Relaxed structures: Fm-3m PbS(110) on P4mm PbTiO3(210)

3 cells of PbS(110) on 2 of PbTiO3(210), with [1-10] along [001]; the film is strained by −1.7% and −2.3% in the plane and +1.8% along its normal. The learned potential PET-MAD placed the film on the substrate, for up to three pairs of terminations. DFT then relaxed up to 6 Å on each side of the interface, with the rest of the substrate held and the rest of the film rigid, and the same atoms of each slab alone.

The interface (66 O, 55 Pb, 33 S and 22 Ti atoms), relaxed in r2SCAN+rVV10:
176
Lattice="4.1329 0 0 0 17.4205 0 0 0 56" pbc="T T F"
O 2.487 1.316 7.062
O 2.487 10.027 7.062
Pb 0.225 5.2 7.469
Pb 0.225 13.91 7.469
O 0.367 2.899 8.108
O 2.536 7.063 8.072
O 0.367 11.609 8.108
O 2.536 15.773 8.072
Ti 2.187 2.605 8.227
Ti 2.187 11.315 8.227
Pb 3.989 0.124 8.256
Pb 3.989 8.834 8.256
O 2.481 4.507 8.574
O 2.481 13.217 8.574
O 0.429 6.029 9.646
O 0.429 14.739 9.646
Ti 2.269 6.264 9.683
Ti 2.269 14.975 9.683
O 2.516 1.748 9.811
O 2.516 10.458 9.811
O 2.512 7.815 10.716
O 2.512 16.526 10.716
Pb 0.052 3.524 10.796
Pb 0.052 12.235 10.796
Ti 2.203 0.833 11.519
O 2.556 5.167 11.483
Ti 2.203 9.544 11.519
O 2.556 13.878 11.483
O 0.447 0.874 11.563
O 0.447 9.585 11.563
O 2.542 2.613 12.385
Pb 0.016 6.968 12.385
O 2.542 11.323 12.385
Pb 0.016 15.678 12.385
O 2.542 0 13.256
O 0.443 4.355 13.256
Ti 2.231 4.355 13.256
O 2.542 8.71 13.256
O 0.443 13.065 13.256
Ti 2.231 13.065 13.256
Pb 0.016 1.742 14.127
O 2.542 6.097 14.127
Pb 0.016 10.452 14.127
O 2.542 14.807 14.127
O 2.542 3.484 14.998
O 0.443 7.839 14.998
Ti 2.231 7.839 14.998
O 2.542 12.194 14.998
O 0.443 16.549 14.998
Ti 2.231 16.549 14.998
O 2.542 0.871 15.869
Pb 0.016 5.226 15.869
O 2.542 9.581 15.869
Pb 0.016 13.936 15.869
O 0.443 2.613 16.74
Ti 2.231 2.613 16.74
O 2.542 6.968 16.74
O 0.443 11.323 16.74
Ti 2.231 11.323 16.74
O 2.542 15.678 16.74
Pb 0.016 0 17.611
O 2.542 4.355 17.611
Pb 0.016 8.71 17.611
O 2.542 13.065 17.611
O 2.542 1.742 18.482
O 0.443 6.097 18.482
Ti 2.231 6.097 18.482
O 2.542 10.452 18.482
O 0.443 14.807 18.482
Ti 2.231 14.807 18.482
Pb 0.016 3.484 19.353
O 2.542 7.839 19.353
Pb 0.016 12.194 19.353
O 2.542 16.549 19.353
O 0.443 0.871 20.224
Ti 2.231 0.871 20.224
O 2.542 5.226 20.224
O 0.443 9.581 20.224
Ti 2.231 9.581 20.224
O 2.542 13.936 20.224
O 2.538 2.636 21.125
Pb 0.012 6.998 21.094
O 2.561 11.322 21.145
Pb 0.008 15.713 21.112
O 2.547 0.058 21.946
Ti 2.22 4.367 21.926
O 2.548 8.718 21.925
O 0.447 4.381 22.018
O 0.475 13.071 22.037
Ti 2.254 13.115 21.988
Pb 0.028 10.409 22.742
O 2.576 14.825 22.75
Pb 0.061 1.559 22.811
O 2.565 6.097 22.784
O 0.401 7.766 23.609
O 0.402 16.534 23.644
Ti 2.18 7.798 23.729
O 2.489 3.629 23.82
O 2.58 12.276 23.845
Ti 2.231 16.539 23.863
Pb 0.042 5.381 24.508
O 2.416 9.59 24.457
Pb 0.104 14.19 24.543
O 2.501 0.906 24.614
O 2.366 15.461 25.247
Ti 2.219 2.603 25.287
O 2.394 6.864 25.323
Ti 2.263 11.142 25.299
O 0.481 2.583 25.517
O 0.561 11.491 25.622
S 2.701 4.092 27.37
Pb 2.91 7.196 27.505
Pb 3.142 0.879 27.676
S 2.781 10.048 27.655
Pb 2.998 12.997 27.794
S 3.076 15.697 28.108
Pb 0.715 4.133 29.322
S 0.981 1.232 29.559
Pb 0.803 9.908 29.622
S 0.882 12.841 29.621
S 0.977 7.013 29.659
Pb 0.956 15.763 29.969
Pb 2.928 6.986 31.843
S 2.886 4.11 31.877
S 2.883 9.956 31.923
Pb 2.963 1.313 31.953
Pb 2.959 12.795 32.005
S 3.005 15.738 32.087
S 0.891 1.228 34.014
Pb 0.891 4.131 34.014
S 0.891 7.035 34.014
Pb 0.891 9.938 34.014
S 0.891 12.842 34.014
Pb 0.891 15.745 34.014
Pb 2.957 1.228 36.153
S 2.957 4.131 36.153
Pb 2.957 7.035 36.153
S 2.957 9.938 36.153
Pb 2.957 12.842 36.153
S 2.957 15.745 36.153
S 0.891 1.228 38.291
Pb 0.891 4.131 38.291
S 0.891 7.035 38.291
Pb 0.891 9.938 38.291
S 0.891 12.842 38.291
Pb 0.891 15.745 38.291
Pb 2.957 1.228 40.43
S 2.957 4.131 40.43
Pb 2.957 7.035 40.43
S 2.957 9.938 40.43
Pb 2.957 12.842 40.43
S 2.957 15.745 40.43
S 0.891 1.228 42.569
Pb 0.891 4.131 42.569
S 0.891 7.035 42.569
Pb 0.891 9.938 42.569
S 0.891 12.842 42.569
Pb 0.891 15.745 42.569
Pb 2.955 1.232 44.611
S 2.958 4.133 44.58
Pb 2.955 7.039 44.611
S 2.958 9.94 44.58
Pb 2.955 12.845 44.611
S 2.958 15.747 44.58
Pb 0.891 4.137 46.965
Pb 0.891 9.944 46.965
Pb 0.891 15.751 46.965
S 0.89 1.232 47.058
S 0.89 7.039 47.058
S 0.89 12.846 47.058
S 2.958 4.131 48.822
S 2.958 9.938 48.822
S 2.958 15.744 48.822
Pb 2.957 1.244 48.914
Pb 2.957 7.051 48.914
Pb 2.957 12.858 48.914

The strained slab of Fm-3m PbS(110) alone (33 Pb and 33 S atoms), relaxed in r2SCAN+rVV10:
66
Lattice="4.1329 0 0 0 17.4205 0 0 0 34.56" pbc="T T F"
Pb 2.901 1.111 6.658
S 2.902 4.221 6.749
Pb 2.898 6.917 6.66
Pb 2.901 12.724 6.66
S 2.903 10.03 6.751
S 2.904 15.836 6.75
S 0.834 1.249 8.53
S 0.835 7.055 8.532
S 0.834 12.862 8.53
Pb 0.835 4.139 8.618
Pb 0.835 9.946 8.62
Pb 0.835 15.754 8.621
Pb 2.899 1.222 10.95
S 2.903 4.168 10.982
Pb 2.9 7.03 10.952
S 2.902 9.976 10.982
Pb 2.899 12.839 10.95
S 2.902 15.782 10.982
S 0.835 1.24 13.002
Pb 0.835 4.143 13.002
S 0.835 7.047 13.002
Pb 0.835 9.95 13.002
S 0.835 12.853 13.002
Pb 0.835 15.757 13.002
Pb 2.901 1.24 15.141
S 2.901 4.143 15.141
Pb 2.901 7.047 15.141
S 2.901 9.95 15.141
Pb 2.901 12.853 15.141
S 2.901 15.757 15.141
S 0.835 1.24 17.279
Pb 0.835 4.143 17.279
S 0.835 7.047 17.279
Pb 0.835 9.95 17.279
S 0.835 12.853 17.279
Pb 0.835 15.757 17.279
Pb 2.901 1.24 19.418
S 2.901 4.143 19.418
Pb 2.901 7.047 19.418
S 2.901 9.95 19.418
Pb 2.901 12.853 19.418
S 2.901 15.757 19.418
S 0.835 1.24 21.557
Pb 0.835 4.143 21.557
S 0.835 7.047 21.557
Pb 0.835 9.95 21.557
S 0.835 12.853 21.557
Pb 0.835 15.757 21.557
Pb 2.899 1.244 23.599
S 2.902 4.145 23.568
Pb 2.899 7.051 23.599
S 2.902 9.952 23.568
Pb 2.899 12.857 23.599
S 2.902 15.759 23.568
S 0.834 1.244 26.046
Pb 0.835 4.149 25.953
S 0.834 7.051 26.046
Pb 0.835 9.956 25.953
S 0.834 12.858 26.046
Pb 0.835 15.763 25.953
S 2.902 4.143 27.809
S 2.902 9.949 27.809
S 2.902 15.756 27.809
Pb 2.901 1.256 27.902
Pb 2.901 7.063 27.902
Pb 2.901 12.87 27.902

The interface (66 O, 55 Pb, 33 S and 22 Ti atoms), relaxed in r2SCAN+rVV10:
176
Lattice="4.1329 0 0 0 17.4205 0 0 0 56" pbc="T T F"
O 0.549 2.516 6.88
O 0.549 11.227 6.88
Ti 2.258 2.722 7.337
O 2.388 7.176 7.272
Ti 2.258 11.432 7.337
O 2.388 15.886 7.272
Pb 0.102 8.415 7.924
Pb 0.102 17.126 7.924
O 2.443 4.346 8.011
O 2.443 13.057 8.011
Ti 2.212 6.16 8.716
Ti 2.212 14.87 8.716
O 2.506 1.66 8.758
O 2.506 10.371 8.758
O 0.398 6.185 8.916
O 0.398 14.896 8.916
O 2.563 7.834 9.811
O 2.563 16.544 9.811
Pb 0.036 3.622 9.868
Pb 0.036 12.332 9.868
Ti 2.231 0.823 10.614
O 0.466 0.871 10.573
O 2.557 5.187 10.632
Ti 2.231 9.533 10.614
O 0.466 9.581 10.573
O 2.557 13.897 10.632
O 2.568 2.607 11.449
Pb 0.001 6.95 11.441
O 2.568 11.318 11.449
Pb 0.001 15.66 11.441
O 2.542 0 12.352
O 0.443 4.355 12.352
Ti 2.231 4.355 12.352
O 2.542 8.71 12.352
O 0.443 13.065 12.352
Ti 2.231 13.065 12.352
Pb 0.016 1.742 13.223
O 2.542 6.097 13.223
Pb 0.016 10.452 13.223
O 2.542 14.807 13.223
O 2.542 3.484 14.094
O 0.443 7.839 14.094
Ti 2.231 7.839 14.094
O 2.542 12.194 14.094
O 0.443 16.549 14.094
Ti 2.231 16.549 14.094
O 2.542 0.871 14.965
Pb 0.016 5.226 14.965
O 2.542 9.581 14.965
Pb 0.016 13.936 14.965
O 0.443 2.613 15.836
Ti 2.231 2.613 15.836
O 2.542 6.968 15.836
O 0.443 11.323 15.836
Ti 2.231 11.323 15.836
O 2.542 15.678 15.836
Pb 0.016 0 16.707
O 2.542 4.355 16.707
Pb 0.016 8.71 16.707
O 2.542 13.065 16.707
O 2.542 1.742 17.578
O 0.443 6.097 17.578
Ti 2.231 6.097 17.578
O 2.542 10.452 17.578
O 0.443 14.807 17.578
Ti 2.231 14.807 17.578
Pb 0.016 3.484 18.449
O 2.542 7.839 18.449
Pb 0.016 12.194 18.449
O 2.542 16.549 18.449
O 0.443 0.871 19.32
Ti 2.231 0.871 19.32
O 2.542 5.226 19.32
O 0.443 9.581 19.32
Ti 2.231 9.581 19.32
O 2.542 13.936 19.32
O 2.551 2.628 20.14
Pb 0.007 6.979 20.195
O 2.521 11.318 20.174
Pb 4.106 15.656 20.224
O 0.453 4.331 21.037
Ti 2.215 4.341 21.014
O 0.414 13.052 20.99
O 2.546 0.092 21.119
O 2.549 8.71 21.073
Ti 2.175 13.116 21.067
Pb 0.087 1.604 21.807
Pb 0.029 10.515 21.814
O 2.446 14.864 21.846
O 2.56 6.036 21.942
O 2.437 12.174 22.734
O 2.518 3.365 22.755
O 0.447 7.823 22.811
Ti 2.241 7.764 22.813
Ti 2.314 16.304 22.995
O 0.445 16.657 23.016
Pb 4.033 5.25 23.79
O 2.485 9.464 23.843
O 2.522 0.74 24.117
Ti 2.107 11.269 24.267
Ti 2.263 2.69 24.425
O 0.319 11.123 24.407
O 2.632 6.962 24.484
O 0.444 2.395 24.578
O 2.501 15.484 24.574
Pb 0.35 0.133 25.15
Pb 0.054 8.571 25.243
O 2.547 4.211 25.354
Pb 3.958 13.852 25.401
O 2.376 12.274 25.77
Pb 2.653 5.114 27.544
S 2.58 8.412 27.734
S 2.671 2.407 27.904
Pb 2.691 11.285 27.99
S 2.837 14.218 28.034
Pb 2.619 16.97 28.05
S 0.634 5.385 29.691
Pb 0.522 8.242 29.691
Pb 0.605 2.539 29.85
S 0.583 17.019 29.893
S 0.676 11.214 29.962
Pb 0.662 14.084 30.037
Pb 2.681 5.41 32.019
S 2.694 2.493 32.138
S 2.68 8.288 32.081
Pb 2.699 11.13 32.131
S 2.768 14.128 32.157
Pb 2.699 17.049 32.184
Pb 0.643 2.487 34.196
S 0.643 5.39 34.196
Pb 0.643 8.294 34.196
S 0.643 11.197 34.196
Pb 0.643 14.101 34.196
S 0.643 17.004 34.196
S 2.709 2.487 36.334
Pb 2.709 5.39 36.334
S 2.709 8.294 36.334
Pb 2.709 11.197 36.334
S 2.709 14.101 36.334
Pb 2.709 17.004 36.334
Pb 0.643 2.487 38.473
S 0.643 5.39 38.473
Pb 0.643 8.294 38.473
S 0.643 11.197 38.473
Pb 0.643 14.101 38.473
S 0.643 17.004 38.473
S 2.709 2.487 40.611
Pb 2.709 5.39 40.611
S 2.709 8.294 40.611
Pb 2.709 11.197 40.611
S 2.709 14.101 40.611
Pb 2.709 17.004 40.611
Pb 0.643 2.487 42.75
S 0.643 5.39 42.75
Pb 0.643 8.294 42.75
S 0.643 11.197 42.75
Pb 0.643 14.101 42.75
S 0.643 17.004 42.75
S 2.711 2.489 44.761
Pb 2.708 5.394 44.793
S 2.711 8.296 44.761
Pb 2.708 11.201 44.793
S 2.711 14.102 44.761
Pb 2.708 17.008 44.793
Pb 0.643 2.493 47.146
Pb 0.643 8.299 47.146
Pb 0.643 14.106 47.146
S 0.642 5.394 47.239
S 0.642 11.201 47.239
S 0.642 17.008 47.239
S 2.711 2.486 49.003
S 2.711 8.293 49.003
S 2.711 14.1 49.003
Pb 2.709 5.407 49.095
Pb 2.709 11.213 49.095
Pb 2.709 17.02 49.095
